Relaxed structures: amorphous Fe71P18Mo6B5

A learned potential made each cell by melting and quenching, and DFT then relaxed it at 0 K.

A cell of the glass, with its volume free (B5Fe73Mo6P19), relaxed in r2SCAN:
103
Lattice="10.6627 0 0 0 10.6627 0 0 0 10.6627" pbc="T T T"
P 6.764 2.025 0.083
P 2.603 7.415 0.093
Fe 5.139 7.55 0.104
P 1.298 4.207 0.2
Fe 7.842 10.535 0.203
Fe 9.025 2.283 0.261
Fe 3.307 5.262 0.617
P 10.235 0.171 0.676
Fe 4.87 0.891 0.69
P 9.065 6.222 0.668
Fe 2.977 2.712 0.849
Mo 2.073 0.352 1.102
Fe 7.619 4.114 1.192
Fe 0.767 6.311 1.168
Fe 1.219 8.723 1.208
Fe 3.962 9.254 1.34
Fe 9.328 8.49 1.496
Fe 10.089 4.209 1.578
Fe 5.461 5.61 1.566
Fe 6.412 9.516 1.805
Fe 7.275 7.001 1.856
Fe 0.02 1.907 2.048
B 5.313 7.715 2.177
Fe 6.879 1.584 2.28
Fe 4.854 3.089 2.253
Fe 3.281 7.081 2.323
Fe 8.662 0.01 2.673
Fe 1.906 4.553 2.691
Fe 4.319 0.659 3.003
Fe 9.418 6.11 3.045
Fe 0.377 10.27 3.039
Fe 2.063 1.868 3.197
Fe 8.676 3.056 3.225
P 4.156 4.95 3.267
Fe 2.499 9.407 3.414
Fe 0.989 7.417 3.546
Fe 6.974 4.906 3.577
P 0.235 3.457 3.743
P 9.697 8.542 3.713
Fe 4.746 8.955 3.814
Fe 5.45 6.734 4.007
Fe 7.449 8.132 4.001
Fe 6.632 10.517 4.149
Fe 6.067 2.32 4.445
Fe 3.778 2.937 4.47
Fe 10.425 1.331 4.62
Fe 2.9 6.244 4.619
P 8.124 1.502 4.715
P 8.812 5.152 5.025
Fe 0.476 5.255 5.22
Mo 2.391 0.529 5.286
P 4.789 0.465 5.31
Fe 9.008 10.059 5.256
Fe 5.141 4.652 5.402
Fe 0.679 9.241 5.434
Fe 1.574 3.018 5.52
B 1.331 7.17 5.669
Fe 9.787 7.283 5.66
Fe 3.023 8.454 5.869
Fe 7.357 3.727 6.044
Fe 7.102 6.308 6.035
Fe 9.776 3.213 6.102
Fe 5.792 8.959 6.061
Fe 4.701 6.806 6.446
P 7.943 8.386 6.439
Fe 5.382 2.273 6.76
P 3.461 3.664 6.767
Fe 8.485 1.243 6.943
Fe 2.459 5.722 6.937
Fe 0.292 1.145 7.18
Fe 4.185 0.016 7.426
P 1.83 10.059 7.42
P 0.049 5.883 7.51
Fe 9.963 9.414 7.546
Fe 2.607 1.827 7.682
Fe 0.952 3.742 7.716
Fe 1.214 7.831 7.723
Mo 5.403 4.677 8.001
P 7.738 5.274 8
P 4.543 8.548 7.995
P 6.515 0.79 8.068
Fe 8.927 7.209 8.136
Fe 7.656 9.6 8.294
B 9.802 2.635 8.4
Fe 6.314 7.284 8.409
Mo 7.554 2.99 8.705
Fe 3.654 6.717 8.85
Fe 9.335 0.667 9.1
Fe 4.926 1.99 9.103
Fe 3.117 3.92 9.175
Fe 1.509 5.861 9.323
Mo 9.725 4.657 9.542
Fe 0.698 9.93 9.505
B 9.233 9.211 9.55
Fe 3.081 9.276 9.586
P 3.08 0.909 9.707
Fe 5.668 9.836 9.752
Mo 0.83 2.083 9.871
Fe 10.491 7.634 9.915
B 4.966 5.615 9.982
Fe 7.062 5.712 10.141
Fe 7.649 8.133 10.366
Fe 5.328 3.734 10.638

A cell of the glass, with its volume free (B5Fe69Mo6P17), relaxed in r2SCAN:
97
Lattice="10.4446 0 0 0 10.4446 0 0 0 10.4446" pbc="T T T"
Fe 1.312 1.688 0.045
Fe 3.115 7.773 0.177
Fe 4.316 4.279 0.253
Fe 0.414 7.449 0.449
Fe 1.944 5.248 0.464
Fe 3.043 0.118 0.552
B 6.332 0.768 0.635
Fe 8.302 3.932 0.598
P 6.563 5.424 0.848
Fe 5.156 9.543 1.123
Fe 9.504 1.818 1.232
Fe 7.952 10.166 1.418
Fe 4.66 1.68 1.63
Fe 0.278 10.14 1.56
Fe 8.973 6.033 1.662
P 9.195 8.286 1.683
Fe 4.387 6.062 1.821
Fe 6.943 7.834 1.806
P 2.118 6.883 1.976
Fe 7.203 1.959 2.079
Fe 0.452 3.609 2.09
P 3.093 3.665 2.053
Fe 2.356 9.092 2.204
Fe 1.841 1.633 2.378
Fe 5.628 3.814 2.386
Fe 4.527 8.179 2.946
Fe 8.622 3.507 3.194
Fe 6.963 5.683 3.19
Fe 6.177 10.255 3.165
Fe 1.9 5.057 3.288
Fe 0.346 7.745 3.288
Fe 3.79 0.334 3.456
B 5.581 1.869 3.524
P 10.072 5.339 3.515
Fe 9.925 1.442 3.678
Fe 8.83 9.548 3.675
Fe 3.766 2.912 4.106
Fe 2.765 7.065 4.145
P 6.539 8.076 4.106
Fe 1.033 9.977 4.056
Fe 4.594 5.342 4.166
B 2.973 9.107 4.277
Fe 8.617 7.146 4.404
Fe 7.5 1.266 4.53
P 1.924 1.584 4.612
Fe 6.479 3.494 4.62
Fe 0.534 3.461 4.873
Fe 8.6 4.831 5.201
Fe 5.25 1.034 5.423
P 2.66 4.748 5.369
Fe 4.644 8.641 5.43
B 9.133 0.318 5.454
Mo 0.564 6.213 5.541
Mo 6.353 6.306 5.785
Fe 1.765 8.401 5.803
Fe 9.811 8.746 5.901
Fe 3.053 0.132 5.971
Fe 8.899 2.484 6.045
Mo 7.196 9.524 5.96
Fe 0.512 0.991 6.174
Fe 4.719 4.224 6.39
Fe 3.662 6.605 6.371
Fe 2.674 2.658 6.623
P 7.045 4.042 6.746
P 10.043 4.439 6.999
B 4.362 1.403 7.285
Mo 8.435 6.277 7.298
Fe 1.77 5.003 7.446
P 1.169 9.789 7.437
Fe 5.019 9.92 7.414
Fe 6.562 1.738 7.507
Fe 8.879 0.513 7.631
Fe 5.952 7.707 7.909
Fe 3.056 8.396 7.875
P 8.206 8.583 7.943
Fe 0.236 2.451 8.097
Fe 0.025 7.861 8.137
Fe 2.626 0.904 8.377
Fe 4.42 3.113 8.404
Fe 8.475 3.469 8.611
Mo 3.918 5.805 8.704
Mo 6.351 5.08 8.819
P 1.752 6.824 9.065
Fe 2.169 3.594 9.171
Fe 10.25 5.518 9.212
Fe 5.106 0.864 9.408
P 4.477 9.091 9.458
Fe 6.798 9.477 9.619
P 10.083 0.665 9.683
Fe 7.883 1.365 9.741
Fe 1.39 9.382 9.743
Fe 8.13 6.933 9.91
Fe 9.177 9.148 9.93
P 3.503 2.187 10.224
Fe 6.199 2.877 10.293
P 0.071 3.585 10.306
Fe 5.482 7.183 10.341

A cell of the glass, with its volume free (B5Fe73Mo6P19), relaxed in r2SCAN:
103
Lattice="10.6505 0 0 0 10.6505 0 0 0 10.6505" pbc="T T T"
P 4.556 0.215 0.038
Fe 1.681 5.05 0.014
P 9.439 6.612 0.03
Fe 0.651 2.712 0.081
Fe 5.446 4.537 0.065
P 0.767 0.26 0.167
Fe 9.064 3.766 0.39
Fe 5.915 1.82 0.592
Fe 3.366 3.119 0.722
Fe 9.521 9.02 0.708
Fe 2.773 9.814 0.893
Fe 1.68 7.399 0.968
Mo 6.009 6.974 1.112
Fe 9.636 0.99 1.187
B 7.448 8.695 1.398
P 7.274 4.817 1.498
P 3.791 7.924 1.468
Fe 3.615 5.478 1.565
Fe 10.52 5.248 1.688
Fe 5.407 9.607 1.8
Fe 7.779 2.391 1.935
P 1.561 3.858 1.943
B 10.196 2.915 2.024
Fe 4.02 1.142 2.127
Fe 1.426 1.437 2.207
Fe 8.539 6.849 2.209
Fe 0.807 9.587 2.163
Fe 7.663 10.617 2.354
Fe 5.544 3.531 2.482
B 6.028 1.336 2.705
P 0.246 7.338 2.68
Fe 8.811 4.064 3.207
Fe 3.197 3.456 3.342
Fe 9.465 8.979 3.3
Fe 1.939 5.796 3.441
Fe 6.93 8.284 3.418
Fe 4.606 7.589 3.5
Fe 9.681 1.449 3.587
Mo 3.041 9.788 3.58
P 4.397 5.393 3.722
Fe 6.881 5.645 3.665
Fe 0.516 3.472 4.042
Fe 5.637 10.316 4.058
P 2.411 1.504 4.238
Fe 9.925 5.854 4.265
Fe 4.721 1.853 4.384
Mo 7.247 2.13 4.479
Fe 0.603 10.551 4.616
Fe 8.123 10.24 4.702
Fe 0.595 7.876 4.898
B 9.191 3.064 5.081
Fe 5.507 4.06 5.183
Fe 8.504 7.487 5.19
Fe 3.032 7.011 5.294
B 9.754 9.317 5.462
P 1.11 5.562 5.633
Fe 5.77 6.66 5.572
Fe 8.012 4.963 5.664
Fe 2.668 3.551 5.787
P 6.765 8.773 5.762
P 2.247 9.239 5.804
Fe 4.554 8.925 5.907
Fe 3.647 0.477 5.985
Fe 6.4 0.361 6.261
Fe 1.377 1.556 6.283
Mo 9.402 1.049 6.365
P 4.07 5.227 6.626
Mo 10.504 3.685 6.721
Fe 5.308 2.363 6.888
Fe 7.729 2.86 6.858
Fe 10.055 6.454 6.949
Fe 0.309 9.621 7.11
Fe 8.504 9.34 7.244
Fe 1.675 7.723 7.389
Fe 7.696 7.034 7.521
Mo 6.083 4.906 7.734
Fe 2.06 5.395 7.735
Fe 4.173 7.307 7.735
P 3.102 1.517 7.857
P 8.574 4.695 7.975
Fe 6.093 8.96 7.99
Fe 3.149 9.571 8.161
Fe 7.445 0.85 8.326
Fe 5.092 0.447 8.538
Fe 0.758 0.958 8.491
Fe 1.771 3.213 8.651
Fe 9.565 2.486 8.821
Fe 9.866 7.962 8.793
Fe 4.514 2.728 9.181
Fe 6.902 3.103 9.201
Fe 10.349 5.025 9.318
P 5.883 6.805 9.285
Fe 9.427 10.438 9.318
P 1.176 6.814 9.355
P 3.501 4.609 9.455
Fe 1.229 9.058 9.706
Fe 7.675 5.515 9.923
Fe 3.551 6.738 10.032
Fe 7.709 8.087 9.957
Fe 4.87 8.756 10.027
Fe 2.665 1.161 10.087
P 8.097 1.59 10.395
Fe 6.95 10.22 10.47
